Relaxed crystal structures

Ca4CdSe5 (R3m), relaxed in r2SCAN+rVV10:
{"group": "R3m", "cell": {"a": 4.544, "c": 56.151}, "sites": [["Ca", "3a", 0, 0, 0], ["Ca", "3a", 0, 0, 0.1967], ["Ca", "3a", 0, 0, 0.4017], ["Ca", "3a", 0, 0, 0.5983], ["Cd", "3a", 0, 0, 0.7989], ["Se", "3a", 0, 0, 0.1461], ["Se", "3a", 0, 0, 0.3513], ["Se", "3a", 0, 0, 0.5479], ["Se", "3a", 0, 0, 0.752], ["Se", "3a", 0, 0, 0.9496]]}

Mg4HgSe5 (R3m), relaxed in r2SCAN+rVV10:
{"group": "R3m", "cell": {"a": 4.227, "c": 51.625}, "sites": [["Mg", "3a", 0, 0, 0], ["Mg", "3a", 0, 0, 0.2018], ["Mg", "3a", 0, 0, 0.3993], ["Mg", "3a", 0, 0, 0.6008], ["Hg", "3a", 0, 0, 0.7992], ["Se", "3a", 0, 0, 0.1521], ["Se", "3a", 0, 0, 0.3495], ["Se", "3a", 0, 0, 0.551], ["Se", "3a", 0, 0, 0.7479], ["Se", "3a", 0, 0, 0.9502]]}

Ca4HgSe5 (R3m), relaxed in r2SCAN+rVV10:
{"group": "R3m", "cell": {"a": 4.564, "c": 55.895}, "sites": [["Ca", "3a", 0, 0, 0], ["Ca", "3a", 0, 0, 0.1968], ["Ca", "3a", 0, 0, 0.4016], ["Ca", "3a", 0, 0, 0.5983], ["Hg", "3a", 0, 0, 0.7989], ["Se", "3a", 0, 0, 0.1458], ["Se", "3a", 0, 0, 0.351], ["Se", "3a", 0, 0, 0.5477], ["Se", "3a", 0, 0, 0.7512], ["Se", "3a", 0, 0, 0.9494]]}

Ca2CdSe3 (P3m1), relaxed in r2SCAN+rVV10:
{"group": "P3m1", "cell": {"a": 4.499, "c": 11.148}, "sites": [["Cd", "1a", 0, 0, 0], ["Se", "1b", "1/3", "2/3", 0.0721], ["Ca", "1b", "1/3", "2/3", 0.3271], ["Se", "1c", "2/3", "1/3", 0.4205], ["Ca", "1c", "2/3", "1/3", 0.6743], ["Se", "1a", 0, 0, 0.7635]]}
